Relaxed point defects in Zn2MgIn4Al3SnSbN12 (P1)

Each is one defect in a periodic cell, named by the atoms that it adds and removes. Nearby atoms may have rearranged, and its site needn't be the most stable one. Unless it was free, the lattice is the bulk crystal's, which may come from another functional.

One N vacancy (Al12In16Mg4N47Sb4Sn4Zn8, charge +1), loosely relaxed in r2SCAN:
95
Lattice="-0.0187 0.0119 10.8534 5.0134 -8.6767 5.4313 8.3955 8.6752 5.4272" pbc="T T T"
Sn 1.67 -1.012 2.699
In 3.415 1.841 2.694
N 4.854 -1.043 4.774
N 1.805 -0.903 4.776
N 3.341 -4.021 4.856
N 3.519 1.821 4.891
N 5.062 4.661 4.883
Sb 4.962 -2.946 5.43
Al 3.347 -0.044 5.445
In 6.672 0.013 5.425
Al 5.075 2.792 5.445
Sb 6.732 5.731 5.459
N 3.509 -5.938 7.32
N 3.334 -0.111 7.312
N 5.196 2.733 7.328
N 5.042 -2.898 7.422
N 6.741 5.778 7.436
N 8.303 -2.938 7.52
N 9.975 5.744 7.459
N 5.016 -8.572 7.6
N 6.587 -5.863 7.623
N 6.702 0.093 7.597
N 8.267 2.813 7.59
Zn 6.675 -3.933 7.866
Al 5.009 -6.754 8.137
In 3.3 -3.955 8.129
Sn 1.666 -1.005 8.123
Mg 5.01 -0.972 8.122
Sn 8.377 -0.99 8.127
In 3.397 1.855 8.133
Al 6.714 1.921 8.14
In 10.099 1.863 8.128
In 5.017 4.712 8.127
Zn 8.368 4.757 8.124
N 4.862 -6.667 10.038
N 6.563 1.992 10.039
N 4.863 -1.08 10.221
N 11.571 -1.046 10.223
N 1.8 -0.91 10.2
N 8.519 -0.907 10.208
N 8.346 4.916 10.166
N 3.336 -4.018 10.318
N 3.521 1.791 10.327
N 10.234 1.803 10.32
N 5.024 4.659 10.319
Sb 5.098 -3.041 10.834
In 6.671 -5.894 10.891
Zn 1.684 -2.87 10.875
Al 3.353 -0.071 10.872
In 6.651 0.01 10.86
Al 10.074 -0.022 10.88
In 13.396 0.015 10.856
Al 5.067 2.784 10.862
Al 11.776 2.794 10.858
In 8.387 2.862 10.87
Sb 6.677 5.731 10.88
Zn 10.049 5.8 10.868
Zn 8.641 -2.742 10.974
N 3.492 -5.942 12.748
N 3.319 -0.109 12.742
N 10.032 -0.12 12.747
N 5.047 -2.897 12.831
N 5.19 2.737 12.751
N 8.281 -2.934 12.887
N 6.737 5.791 12.858
N 9.981 5.751 12.877
N 5.01 -8.567 13.025
N 6.572 -5.843 13.019
N 6.694 0.103 13.03
N 8.26 2.822 13.022
In 3.311 -3.936 13.495
Mg 5.001 -0.983 13.508
Mg 11.72 -0.968 13.54
In 5.025 4.718 13.538
Zn 8.366 4.769 13.537
Al 4.999 -6.745 13.564
Zn 6.64 -3.893 13.567
Sn 8.361 -0.991 13.571
Al 6.706 1.928 13.568
In 10.091 1.864 13.55
N 4.866 -6.665 15.464
N 6.544 2.009 15.467
N 6.649 -3.752 15.621
N 11.551 -1.043 15.643
N 8.502 -0.922 15.648
N 8.364 4.919 15.585
N 10.221 1.794 15.743
In 6.691 -5.828 16.28
Zn 8.357 -2.873 16.318
Al 10.048 -0.037 16.303
In 13.366 0.003 16.287
Al 11.746 2.8 16.289
In 8.382 2.864 16.292
N 10.029 -0.11 18.174
Mg 11.714 -0.96 18.97

One N vacancy (Al12In16Mg4N47Sb4Sn4Zn8, charge -1), loosely relaxed in r2SCAN:
95
Lattice="-0.0187 0.0119 10.8534 5.0134 -8.6767 5.4313 8.3955 8.6752 5.4272" pbc="T T T"
Sn 1.665 -0.997 2.711
In 3.408 1.855 2.733
N 4.864 -1.08 4.777
N 1.809 -0.914 4.785
N 3.337 -4.035 4.856
N 3.627 1.715 4.883
N 5.118 4.614 4.876
Zn 1.658 -2.871 5.442
Al 3.366 -0.062 5.44
In 6.678 -0.009 5.418
Al 5.113 2.746 5.431
Sb 4.972 -2.971 5.459
Sb 6.716 5.716 5.459
N 3.505 -5.937 7.322
N 3.332 -0.127 7.311
N 5.215 2.718 7.326
N 6.742 5.778 7.443
N 5.054 -2.911 7.459
N 8.303 -2.949 7.487
N 9.97 5.756 7.482
N 5.002 -8.56 7.622
N 6.588 -5.872 7.568
N 6.712 0.084 7.596
N 8.279 2.809 7.596
Zn 6.698 -3.958 8.004
Sn 1.66 -0.996 8.131
Mg 5.003 -0.958 8.136
In 3.378 1.863 8.098
Al 6.723 1.913 8.141
In 10.111 1.854 8.137
In 5.008 4.703 8.109
Zn 8.368 4.757 8.131
Al 5.027 -6.728 8.158
In 3.29 -3.957 8.155
Sn 8.372 -1.021 8.15
N 6.57 1.99 10.042
N 4.934 -6.579 10.052
N 11.557 -1.056 10.223
N 8.485 -1.026 10.24
N 1.77 -0.871 10.211
N 4.786 -0.924 10.214
N 8.353 4.909 10.175
N 3.221 -4.015 10.335
N 3.505 1.848 10.308
N 10.215 1.763 10.332
N 5.044 4.667 10.313
Sb 5.004 -2.938 10.734
In 6.897 -5.559 10.82
In 5.027 -8.567 10.858
Al 3.382 -5.854 10.861
Zn 8.391 -3.074 10.885
Zn 1.65 -2.841 10.894
Al 10.033 -0.087 10.882
Al 3.311 0.015 10.877
In 6.637 -0.011 10.857
In 13.361 0.03 10.873
Al 5.066 2.791 10.859
Al 11.761 2.779 10.858
In 8.385 2.855 10.874
Sb 6.69 5.745 10.881
N 3.299 -0.086 12.745
N 5.203 2.729 12.748
N 3.487 -5.942 12.755
N 5.032 -2.879 12.77
N 10.033 -0.13 12.75
N 8.28 -2.95 12.893
N 6.736 5.784 12.861
N 9.979 5.758 12.879
N 5.001 -8.57 13.026
N 6.57 -5.856 13.016
N 6.7 0.097 13.033
N 8.275 2.82 13.026
Al 5.016 -6.739 13.549
In 3.328 -3.924 13.478
Zn 6.618 -3.904 13.526
Mg 4.988 -0.983 13.497
In 5.017 4.709 13.548
Sn 8.362 -1.022 13.553
Mg 11.72 -0.972 13.557
In 10.102 1.847 13.561
Al 6.72 1.921 13.569
Zn 8.368 4.772 13.55
N 4.844 -6.666 15.458
N 6.611 1.99 15.47
N 6.642 -3.746 15.596
N 8.518 -0.926 15.638
N 8.372 4.932 15.593
N 11.584 -1.021 15.665
N 10.248 1.781 15.751
In 6.68 -5.806 16.256
Zn 8.351 -2.882 16.305
Al 10.058 -0.044 16.311
In 8.419 2.878 16.294
N 10.019 -0.121 18.187
Mg 11.715 -0.965 18.968

One N vacancy (Al12In16Mg4N47Sb4Sn4Zn8, atomic moments summing to 0.6 μB), loosely relaxed in r2SCAN:
95
Lattice="-0.0187 0.0119 10.8534 5.0134 -8.6767 5.4313 8.3955 8.6752 5.4272" pbc="T T T"
Sn 1.667 -1.008 2.703
In 3.408 1.847 2.714
N 4.859 -1.064 4.774
N 1.808 -0.916 4.779
N 3.34 -4.03 4.857
N 3.578 1.758 4.886
N 5.084 4.638 4.879
Sb 4.968 -2.96 5.442
Al 3.355 -0.056 5.441
In 6.673 0.003 5.422
Al 5.091 2.765 5.437
Sb 6.723 5.722 5.461
N 3.507 -5.937 7.321
N 3.331 -0.124 7.309
N 5.203 2.726 7.327
N 5.044 -2.902 7.437
N 6.739 5.776 7.44
N 8.296 -2.945 7.509
N 9.973 5.745 7.47
N 5.008 -8.57 7.611
N 6.585 -5.871 7.585
N 6.705 0.089 7.596
N 8.272 2.809 7.595
Zn 6.675 -3.95 7.92
Al 5.018 -6.744 8.149
In 3.294 -3.957 8.142
Sn 1.661 -1.002 8.128
Mg 5.003 -0.964 8.128
Sn 8.373 -1.004 8.136
In 3.384 1.854 8.114
Al 6.716 1.917 8.142
In 10.106 1.861 8.132
In 5.011 4.705 8.122
Zn 8.368 4.755 8.128
N 4.906 -6.627 10.047
N 6.566 1.995 10.041
N 11.562 -1.053 10.225
N 4.819 -0.989 10.214
N 8.501 -0.96 10.223
N 1.784 -0.895 10.206
N 8.347 4.912 10.172
N 3.297 -4.012 10.328
N 3.512 1.82 10.316
N 10.224 1.783 10.326
N 5.032 4.665 10.319
In 6.785 -5.701 10.846
Sb 5.065 -2.973 10.783
In 5.006 -8.616 10.858
Zn 1.672 -2.86 10.884
Zn 8.542 -2.871 10.94
Al 10.054 -0.052 10.883
Al 3.329 -0.025 10.874
In 6.639 0.005 10.859
In 13.38 0.019 10.865
Al 5.063 2.788 10.862
Al 11.769 2.784 10.858
In 8.385 2.859 10.873
Sb 6.683 5.741 10.882
Zn 10.051 5.799 10.869
N 3.307 -0.099 12.744
N 3.491 -5.943 12.751
N 5.043 -2.888 12.8
N 10.032 -0.126 12.751
N 5.195 2.733 12.751
N 8.281 -2.94 12.895
N 6.735 5.787 12.86
N 9.979 5.751 12.88
N 5.004 -8.574 13.026
N 6.572 -5.855 13.022
N 6.697 0.1 13.033
N 8.267 2.82 13.025
In 3.322 -3.932 13.485
Zn 6.629 -3.905 13.543
Mg 4.994 -0.982 13.502
In 5.018 4.713 13.539
Zn 8.366 4.769 13.545
Al 5.009 -6.746 13.554
Sn 8.361 -1.005 13.566
Mg 11.719 -0.971 13.551
Al 6.713 1.925 13.569
In 10.097 1.857 13.556
N 4.852 -6.671 15.459
N 6.579 2.001 15.469
N 6.646 -3.75 15.608
N 8.51 -0.923 15.646
N 8.365 4.924 15.591
N 11.57 -1.03 15.656
N 10.237 1.79 15.747
In 6.683 -5.822 16.259
Zn 8.352 -2.878 16.314
Al 10.055 -0.039 16.308
Al 11.771 2.809 16.287
In 8.402 2.869 16.296
N 10.023 -0.116 18.182
Mg 11.714 -0.963 18.97

One N vacancy (Al12In16Mg4N47Sb4Sn4Zn8, charge +3), relaxed in r2SCAN:
95
Lattice="-0.0187 0.0119 10.8534 5.0134 -8.6767 5.4313 8.3955 8.6752 5.4272" pbc="T T T"
Sn 1.674 -1.04 2.73
In 3.72 1.701 2.815
N 4.865 -1.054 4.788
N 1.814 -0.922 4.787
N 3.361 -4.035 4.897
N 3.517 1.808 4.924
N 5.046 4.655 4.869
In 6.7 0.013 5.423
Al 5.11 2.812 5.437
Sb 6.695 5.723 5.443
Sb 4.985 -2.953 5.455
Al 3.353 -0.082 5.456
N 3.496 -5.941 7.333
N 3.341 -0.15 7.312
N 5.23 2.737 7.309
N 5.049 -2.935 7.443
N 8.34 -2.923 7.449
N 6.755 5.758 7.416
N 9.995 5.739 7.459
N 5.031 -8.593 7.594
N 6.712 0.086 7.592
N 8.287 2.81 7.588
In 3.288 -3.953 8.132
Sn 1.67 -1.019 8.145
Mg 5.022 -0.969 8.119
Sn 8.416 -0.965 8.118
In 3.482 1.809 8.065
Al 6.737 1.918 8.132
In 10.104 1.852 8.133
In 5.02 4.722 8.103
Zn 8.369 4.752 8.112
Al 4.627 -6.975 8.299
Zn 6.711 -3.512 8.253
N 6.565 1.995 10.026
N 4.885 -6.686 10.083
N 8.36 4.926 10.149
N 6.648 -3.78 10.196
N 4.852 -1.043 10.226
N 11.572 -1.047 10.221
N 1.807 -0.903 10.22
N 8.525 -0.921 10.196
N 3.328 -4.025 10.311
N 3.536 1.804 10.31
N 10.239 1.799 10.323
N 5.034 4.661 10.296
In 6.69 0.021 10.848
In 13.385 -0.012 10.842
Al 5.084 2.808 10.838
In 8.393 2.873 10.833
In 6.699 -5.807 10.944
Sb 4.945 -2.946 10.886
Zn 8.396 -2.866 10.877
Al 3.342 -0.034 10.865
Al 10.064 -0.041 10.87
Al 11.77 2.78 10.864
Sb 6.683 5.729 10.864
Zn 10.047 5.78 10.886
In 8.368 8.636 10.895
N 10.046 -0.112 12.741
N 5.226 2.764 12.731
N 3.501 -5.942 12.752
N 3.305 -0.091 12.752
N 6.749 5.797 12.838
N 5.024 -2.912 12.855
N 8.307 -2.923 12.875
N 9.983 5.746 12.888
N 5.019 -8.589 13.039
N 6.699 0.104 13.021
N 8.255 2.855 12.984
N 6.596 -5.869 13.137
Al 4.976 -6.783 13.548
Zn 6.68 -3.837 13.499
Mg 5.043 -1.01 13.537
Mg 11.694 -1.024 13.531
In 10.009 1.855 13.549
In 5.042 4.752 13.54
Zn 8.354 4.784 13.543
In 3.292 -3.966 13.55
Sn 8.378 -1.003 13.554
Al 6.752 1.929 13.556
N 6.552 2.003 15.445
N 4.842 -6.691 15.466
N 6.668 -3.696 15.592
N 11.57 -1.039 15.628
N 8.518 -0.906 15.628
N 8.347 4.923 15.582
In 6.726 -5.785 15.73
N 10.233 1.805 15.727
Zn 8.392 -2.85 16.291
Al 10.062 -0.034 16.284
Al 11.739 2.803 16.309
In 8.386 2.876 16.296
Zn 10.028 5.8 16.308
N 10.058 -0.101 18.154
Mg 11.715 -0.971 18.972

One N vacancy (Al12In16Mg4N47Sb4Sn4Zn8, charge +2, atomic moments summing to 0.5 μB), loosely relaxed in r2SCAN:
95
Lattice="-0.0187 0.0119 10.8534 5.0134 -8.6767 5.4313 8.3955 8.6752 5.4272" pbc="T T T"
Sn 1.683 -1.033 2.719
In 3.444 1.862 2.678
N 4.869 -1.051 4.788
N 1.813 -0.92 4.784
N 3.362 -4.031 4.892
N 3.513 1.809 4.86
N 5.046 4.651 4.868
Sb 4.989 -2.949 5.448
Al 3.357 -0.05 5.431
Al 5.085 2.79 5.413
Sb 6.694 5.717 5.44
N 3.502 -5.944 7.33
N 3.342 -0.119 7.3
N 5.205 2.718 7.301
N 5.058 -2.928 7.437
N 8.347 -2.922 7.448
N 6.749 5.757 7.416
N 9.996 5.736 7.461
N 5.025 -8.607 7.583
N 6.719 0.082 7.591
N 8.281 2.808 7.588
In 3.304 -3.954 8.135
Sn 1.683 -1.009 8.131
Mg 5.019 -0.961 8.108
Sn 8.415 -0.977 8.123
In 3.413 1.85 8.101
Al 6.723 1.915 8.125
In 10.109 1.857 8.128
In 5.015 4.705 8.095
Zn 8.37 4.751 8.113
Zn 6.718 -3.599 8.217
Al 4.724 -6.939 8.251
N 6.572 1.992 10.022
N 4.879 -6.69 10.062
N 6.657 -3.77 10.179
N 11.573 -1.052 10.216
N 4.859 -1.049 10.218
N 1.815 -0.915 10.207
N 8.53 -0.923 10.201
N 8.364 4.922 10.153
N 3.344 -4.027 10.319
N 3.547 1.792 10.312
N 10.247 1.796 10.322
N 5.043 4.656 10.292
In 6.69 0.017 10.846
Al 5.092 2.799 10.845
In 8.396 2.868 10.842
In 6.708 -5.812 10.901
Sb 4.967 -2.944 10.896
Zn 8.391 -2.875 10.885
Al 3.351 -0.048 10.865
Al 10.069 -0.044 10.871
Al 11.78 2.782 10.86
Sb 6.687 5.727 10.863
Zn 10.054 5.786 10.882
In 8.371 8.653 10.894
N 3.303 -0.082 12.745
N 10.045 -0.116 12.742
N 5.2 2.747 12.735
N 3.513 -5.942 12.762
N 6.752 5.796 12.839
N 5.04 -2.886 12.87
N 8.294 -2.934 12.89
N 9.991 5.745 12.889
N 6.583 -5.85 13.045
N 6.706 0.101 13.014
N 8.245 2.839 12.995
N 5.024 -8.573 13.05
In 3.305 -3.958 13.545
Zn 6.676 -3.893 13.544
Mg 5.018 -0.951 13.538
Mg 11.7 -1.017 13.532
In 5.044 4.733 13.534
Zn 8.36 4.776 13.541
Al 5.022 -6.75 13.569
Sn 8.372 -1.006 13.551
Al 6.713 1.92 13.56
In 10.024 1.852 13.554
N 4.885 -6.673 15.492
N 6.557 1.999 15.453
N 6.667 -3.746 15.616
N 11.573 -1.041 15.633
N 8.521 -0.913 15.627
N 8.35 4.92 15.582
N 10.232 1.805 15.736
In 6.742 -5.81 16.133
In 8.361 8.67 16.25
Zn 8.389 -2.862 16.287
In 6.683 0.022 16.276
Al 10.063 -0.037 16.287
Al 11.753 2.795 16.31
In 8.382 2.87 16.292
Zn 10.037 5.798 16.306
N 10.056 -0.102 18.157
Mg 11.721 -0.967 18.968
